Relaxed surfaces of La8OsV7O32 (P1)

Miller indices refer to the conventional cell with roughly a = 8.4 Å, b = 9.9 Å, c = 9.9 Å, alpha = 85.3°, beta = 113.2°, gamma = 66.8°. A slab's termination, or an adsorbate's site, needn't be the most stable one. Unless it was free, the lattice is the bulk crystal's, which may come from another functional.

A (111) slab (24 La, 96 O, 3 Os and 21 V atoms, net moment 3 μB), relaxed in r2SCAN with the first 75 atoms held:
144
Lattice="10.098 0 0 -2.5369 13.3012 0 0 0 31.7048" pbc="T T F"
O -1.278 8.389 12.047
O 0.006 1.691 12.067
O 0.918 4.592 12.084
O -0.393 11.204 12.123
O 6.642 1.253 12.172
O 5.192 7.689 12.313
V 1.825 5.923 12.687
V 0.518 12.564 12.674
La 2.304 2.533 12.772
La 1.028 9.212 12.791
O 6.867 10.284 12.826
O 8.293 3.686 12.885
O 3.3 5.202 13.17
O 1.998 11.884 13.184
O 6.014 5.259 13.648
O 4.743 12.071 13.639
O 1.066 6.946 13.829
O 2.329 0.21 13.873
La 8.341 1.403 14.017
La 7.018 8.043 14.024
V 6.213 11.305 14.045
V 7.544 4.642 14.083
O 8.421 6.034 14.605
O 7.19 12.617 14.573
O 0.684 2.107 14.675
O 3.94 2.713 14.652
O 2.694 9.353 14.66
O -0.754 8.858 14.752
O 6.129 0.85 15.095
O 4.852 7.447 15.101
O 1.562 4.608 15.217
O 7.349 3.489 15.313
O 5.911 10.166 15.261
O 0.522 11.179 15.471
La 4.127 5.051 15.558
La 2.956 11.726 15.551
V 4.795 1.686 15.743
V 3.535 8.317 15.743
Os 0.813 3.193 16.144
V -0.395 9.889 16.073
La 0.169 6.572 16.169
La -1.095 13.091 16.202
O 3.862 0.406 16.349
O 2.597 7.024 16.327
O 8.678 1.383 16.49
O 7.301 8.059 16.487
O -1.726 10.742 16.71
O -0.374 4.308 16.944
O 5.162 2.72 17.053
O 6.047 5.535 17.128
O 3.909 9.323 17.073
O 4.821 12.224 17.09
O 0.447 8.885 17.177
O 1.533 2.02 17.319
V 8.264 0.254 17.693
V 6.958 6.895 17.68
La 7.467 3.543 17.797
O 3.208 4.615 17.831
La 6.207 10.165 17.777
O 2.098 11.318 17.891
O 8.438 6.215 18.19
O 7.203 12.834 18.176
O 1.085 6.402 18.644
O -0.181 12.891 18.654
O 7.506 1.277 18.835
O 6.231 7.842 18.879
La 3.36 2.374 19.03
La 2.146 9.035 19.023
V 2.555 5.635 19.051
V 1.349 12.274 19.089
O 4.763 0.365 19.61
O 3.532 6.948 19.578
O 9.134 3.684 19.666
O 4.586 9.739 19.68
O 7.843 10.345 19.658
O 2.933 2.507 7.92
O 1.694 9.142 7.95
O 0.922 4.509 8.716
O -0.384 11.025 8.784
La 3.119 0.425 9.138
V 2.354 3.635 9.053
V 1.108 10.267 9.087
La 1.894 7.052 9.157
O 3.421 4.942 9.502
O 2.119 11.64 9.488
O 9.079 1.925 9.6
O 7.763 8.562 9.603
O 4.383 7.56 9.699
O 5.383 1.103 9.807
O -0.302 6.569 9.997
O -1.591 13.17 9.977
O 5.286 10.376 10.219
O 2.045 2.546 10.334
O 6.73 3.576 10.422
O 0.938 9.178 10.398
V 9.741 0.793 10.643
La 9.164 4.132 10.556
La 7.81 10.768 10.551
V 8.46 7.452 10.65
V 5.841 2.229 11.005
Os 4.631 8.819 10.959
O 7.441 6.141 11.094
O 6.161 12.796 11.072
La 3.796 12.169 11.227
La 5.094 5.423 11.255
O 3.377 0.419 11.488
O 2.226 7.041 11.486
O 4.514 3.065 11.699
O 3.421 9.865 11.908
O 5.673 3.364 19.681
O 1.146 1.849 20.146
O -0.025 8.589 20.143
O 2.283 4.504 20.264
O 1.207 11.11 20.326
La -0.661 6.106 20.515
La -2.146 12.708 20.603
V -0.156 2.716 20.832
O 7.096 5.457 20.813
V -1.398 9.387 20.799
O 5.647 12.091 20.898
La 5.397 7.414 21.122
La 6.651 0.757 21.196
V 6.011 4.162 21.16
O 7.823 8.019 21.346
O 9.018 1.384 21.408
O 3.643 2.408 21.445
Os 4.556 10.53 21.372
O 3.048 8.93 21.506
O 4.696 5.132 21.78
O 3.355 11.845 21.93
O 0.284 3.896 22
O 1.161 6.727 22.028
O -1.023 10.573 21.974
O 6.616 2.998 22.189
O 2.169 0.019 22.25
O 5.578 9.568 22.424
V 3.215 1.352 22.724
La 2.536 4.581 22.657
V 2.188 7.96 22.716
La 1.163 11.387 22.714
O 4.581 0.458 23.192
O 3.32 6.97 23.462
O 1.418 9.149 23.645
O 2.602 2.48 23.831

A (-111) slab (24 La, 96 O, 3 Os and 21 V atoms, net moment 3 μB), relaxed in r2SCAN with the first 69 atoms held:
144
Lattice="10.2048 0 0 2.4977 13.3086 0 0 0 31.4911" pbc="T T F"
O 5.47 10.281 12.048
O 4.25 3.591 12.099
O 10.126 6.719 12.242
V 7.873 1.598 12.586
La 8.599 4.795 12.681
Os 9.181 8.207 12.658
La 9.84 11.583 12.659
O 2.601 6.039 12.789
O 3.854 12.745 12.77
O 7.528 7.457 12.899
O 6.37 0.918 13.051
O 3.614 1.066 13.488
O 4.874 7.667 13.483
O 10.153 9.365 13.662
O 8.63 2.562 13.77
La 3.82 10.449 13.875
V 2.121 0.383 13.961
La 2.571 3.789 13.977
V 3.367 7.016 13.957
O 6.866 4.992 14.449
O 1.228 1.739 14.542
O 2.484 8.378 14.522
O 8.158 11.713 14.475
O 10.443 4.535 14.614
O 11.71 11.224 14.642
O 6.017 9.793 14.935
O 4.695 3.13 15.096
O 3.668 5.846 15.154
O 9.119 6.835 15.207
O 4.945 12.529 15.153
O 7.869 0.227 15.309
La 5.444 0.72 15.439
La 6.689 7.375 15.384
V 6.072 4.015 15.62
V 7.358 10.639 15.563
V 10.072 5.607 15.896
V 11.305 12.261 15.935
O 8.337 9.34 16.045
La 9.514 2.232 16.066
La 10.788 8.911 16.069
O 7.039 2.754 16.203
O 3.578 10.412 16.36
O 11.371 6.53 16.518
O 12.647 13.095 16.543
O 2.089 3.925 16.553
O 5.786 5.116 16.893
O 7.013 11.612 16.921
O 9.203 4.612 16.998
O 4.809 7.902 16.966
O 10.481 11.23 17.049
O 3.654 1.05 17.193
V 3.899 9.237 17.536
Os 2.709 2.537 17.609
La 3.368 5.914 17.61
La 4.624 12.435 17.631
O 6.333 0.37 17.74
O 7.587 7.076 17.721
O 1.056 1.787 17.849
O 2.396 8.557 18.001
O 8.606 1.998 18.433
O 9.844 8.705 18.438
O 3.68 3.696 18.612
O 4.656 10.201 18.721
La 7.552 4.78 18.826
V 7.1 1.347 18.908
V 8.351 8.022 18.912
La 8.801 11.428 18.927
O 1.686 6.044 19.425
O 2.891 12.631 19.399
O 7.998 4.878 7.893
O 9.19 11.508 7.913
O 8.75 0.164 8.602
O 10.049 6.82 8.676
V 8.602 5.999 9.021
V 9.811 12.65 8.995
La 7.817 2.764 9.06
La 9.028 9.452 9.231
O 6.281 0.687 9.436
O 2.874 10.876 9.404
O 1.726 4.26 9.481
O 7.557 7.339 9.48
O 5.512 3.397 9.745
O 6.741 10.08 9.709
O 9.981 2.193 9.922
O 11.156 8.842 10.138
O 8.922 4.913 10.303
O 4.139 5.887 10.305
O 10.146 11.569 10.295
O 5.341 12.505 10.252
La 2.931 13.062 10.436
V 1.139 3.077 10.521
La 1.712 6.416 10.48
V 2.362 9.765 10.548
O 2.217 1.767 10.799
O 3.447 8.463 10.846
V 5.048 4.565 10.913
V 6.293 11.246 10.885
La 4.546 1.221 11.11
La 5.79 7.846 11.092
O 7.572 2.768 11.41
O 7.599 12.165 11.536
O 6.383 5.404 11.557
O 8.566 9.618 11.639
O 8.805 0.275 12.038
O 0.841 3.899 11.993
O 2.152 10.718 11.956
O 7.425 9.364 19.447
O 6.19 2.685 19.476
O 5.231 5.701 19.533
O 6.426 12.197 19.59
O 9.782 4.142 19.853
O 10.974 10.801 20.026
O 7.391 0.176 20.092
O 8.654 6.878 20.116
La 10.387 1.72 20.311
La 11.653 8.403 20.365
O 2.519 1.079 20.537
V 11.098 4.988 20.55
O 3.753 7.802 20.617
V 12.338 11.683 20.622
La 4.283 3.133 21.014
V 4.821 6.496 20.987
La 5.563 9.829 21.025
V 6.088 13.12 21.001
O 1.839 3.65 21.065
O 7.339 4.727 21.246
O 3.073 10.372 21.184
O 8.405 11.504 21.441
O 4.898 0.778 21.601
O 6.143 7.359 21.656
O 10.619 6.039 21.794
O 11.96 12.893 21.763
O 8.697 2.297 22.036
O 4.198 5.29 21.987
O 5.434 12 22.061
La 7.131 0.268 22.422
O 10.144 8.735 22.387
V 7.639 3.603 22.506
La 8.352 6.765 22.46
O 7.497 9.3 22.587
Os 9.095 10.199 22.595
O 6.205 2.753 22.852
O 9.901 11.504 23.55
O 8.208 4.696 23.671

A (100) slab (16 La, 64 O, 2 Os and 14 V atoms, net moment 2 μB), relaxed in r2SCAN with the first 36 atoms held:
96
Lattice="9.9265 0 0 -0.6973 9.9086 0 0 0 29.1176" pbc="T T F"
V 4.624 3.18 12.493
V 9.268 8.111 12.476
La 6.892 5.65 12.65
La 2.306 0.709 12.666
O 7.584 8.125 12.824
O 2.942 3.154 12.886
O 8.622 3.861 12.882
O 3.315 8.791 12.874
La 5.691 9.696 13.035
La 1.023 4.784 13.11
V 8.719 2.174 13.226
V 3.395 7.11 13.223
O 5.671 3.662 13.731
O 0.405 8.687 13.685
O 0.392 1.978 13.793
O 4.986 6.883 13.803
O 2.326 6.61 14.448
O 7.673 1.668 14.462
O 4.971 0.997 14.696
O 9.429 6.262 14.656
O 6.887 5.498 15.181
O 2.322 0.675 15.338
O 1.474 4.015 15.435
O 6.221 8.876 15.365
V 3.923 0.477 15.92
Os 8.514 5.407 16.018
La 0.945 7.912 16.036
La 6.174 2.857 16.073
O 4.275 4.454 16.181
O 8.943 9.459 16.221
O 3.341 8.714 16.279
La 5.055 6.884 16.447
La 0.415 1.954 16.49
O 8.488 3.672 16.533
V 2.616 4.487 16.63
V 7.265 9.377 16.617
O 3.538 0.426 7.916
O 8.313 4.952 7.931
O 0.097 9.157 8.292
O 0.417 2.466 8.534
O 5.572 4.399 8.607
O 4.873 7.555 8.577
Os 1.788 9.217 8.885
V 7.223 4.191 8.972
O 7.355 2.443 9.162
O 7.606 8.076 9.314
La 4.904 1.668 9.381
O 3.061 3.213 9.408
La 9.442 6.52 9.358
O 1.879 7.423 9.409
La 9.064 0.704 9.65
V 1.363 3.102 9.746
La 3.721 5.702 9.708
V 5.93 8.108 9.741
O 1.015 4.746 10.162
O 5.738 9.774 10.179
O 3.266 0.09 10.402
O 7.653 5.086 10.389
O 0.936 2.063 11.045
O 5.501 7.106 11.066
O -0.28 9.157 11.212
O 5.026 4.29 11.297
O 4.946 1.585 11.921
O -0.374 6.508 11.904
O 8.234 1.137 11.958
O 2.878 6.061 11.975
O 4.397 1.533 17.181
O 7.59 1.008 17.292
O 2.387 6.063 17.276
O 9.34 6.454 17.266
O 6.961 8.159 17.738
O 2.27 3.333 17.803
O 6.413 5.386 17.986
O 1.791 0.452 18.059
O 4.311 7.464 18.724
O 9.611 2.456 18.769
O 6.212 2.808 19.054
O 0.911 7.778 19.168
V 5.939 4.485 19.375
V 0.615 9.458 19.441
La 3.543 1.942 19.46
La 8.208 6.9 19.471
O 4.24 4.468 19.726
La 7.715 1.062 19.827
La 2.422 6.017 19.807
O 8.833 9.421 19.755
O 5.258 0.207 19.955
O -0.039 5.138 19.962
V 4.703 8.367 20.138
V 0.087 3.393 20.168
O 6.364 8.216 20.509
O 2.253 0.227 20.627
O 1.74 3.23 20.561
O 6.898 5.146 20.559
O 8.904 2.649 21.207
O 3.613 7.592 21.178

A (011) slab (16 La, 64 O, 2 Os and 14 V atoms, net moment 2 μB), relaxed in r2SCAN with the first 44 atoms held:
96
Lattice="8.4011 0 0 -0.53 11.0183 0 0 0 30.2203" pbc="T T F"
O 2.53 9.1 12.22
O 6.966 3.667 12.297
La 6.815 0.889 12.613
La 2.353 6.431 12.601
V 4.175 9.251 12.626
O 0.067 10.364 12.618
V 0.224 3.749 12.664
O 4.48 5.053 12.673
O 0.545 2.111 13.037
O 4.567 7.66 13.051
O 0.385 7.639 13.511
O 4.808 1.919 13.76
La 2.582 0.901 13.933
Os 4.567 3.71 13.916
La 6.623 6.494 13.941
V 0.002 9.249 13.917
O 4.293 10.328 13.945
O 2.733 3.485 14.018
O 0.356 4.866 13.955
O 6.774 9.066 14.344
O 7.108 0.893 15.104
O 5.745 4.451 15.073
O 2.641 6.386 15.083
O 0.971 9.963 15.137
O 1.314 1.82 15.849
O 5.242 7.294 15.866
La 1.521 4.406 16.155
O 7.821 6.09 16.241
La 5.393 9.954 16.224
O 3.773 0.466 16.255
V 8.086 1.639 16.304
V 3.61 7.129 16.3
O 7.717 3.256 16.694
O 3.208 8.733 16.704
O 3.569 3.257 16.983
O 7.436 8.788 17.144
V 3.892 1.645 17.483
O 8.037 0.546 17.616
La 5.73 4.454 17.601
O 3.534 6.02 17.598
V 7.831 7.18 17.553
La 1.229 9.989 17.637
O 5.516 1.789 17.938
O 1.025 7.387 18.092
O 6.857 0.641 7.97
O 2.393 6.136 7.978
O 1.028 1.878 8.449
O 4.968 7.37 8.42
V 7.855 1.579 8.991
La 1.307 4.304 9.027
V 3.399 7.092 8.973
La 5.272 9.812 9.01
O 3.85 0.404 9.138
O 7.714 5.873 9.102
O 7.357 3.203 9.332
O 2.926 8.739 9.274
O 3.477 3.273 9.631
O 7.434 8.771 9.575
V 3.805 1.675 10.246
V 7.753 7.168 10.187
O 7.986 0.589 10.405
La 5.604 4.551 10.415
O 3.554 6.131 10.407
La 1.158 10.026 10.362
O 0.925 7.383 10.766
O 5.34 1.932 10.919
O 2.723 1.047 11.444
O 1.172 4.445 11.404
O 6.706 6.592 11.441
O 5.172 9.951 11.4
O 2.85 1.043 18.706
O 1.377 4.305 18.7
O 6.79 6.451 18.718
O 5.247 9.869 18.69
O 7.107 3.513 19.365
O 2.661 9.139 19.43
O 4.64 4.892 19.812
La 6.884 0.833 19.855
V 0.278 3.777 19.936
La 2.455 6.305 19.854
V 4.249 9.273 19.977
O 0.183 10.645 20.022
O 4.463 7.625 20.579
O 0.59 2.25 20.67
O 5.066 2.215 20.912
O 0.271 5.129 20.956
La 2.715 1.132 21.066
La 6.563 6.526 21.072
O 6.902 8.969 21.071
O 4.324 10.57 21.053
V 4.618 3.854 21.213
Os 0.291 9.281 21.334
O 0.886 7.616 21.388
O 2.993 3.71 21.61
O 5.583 4.763 22.286
O 1.382 10.37 22.302
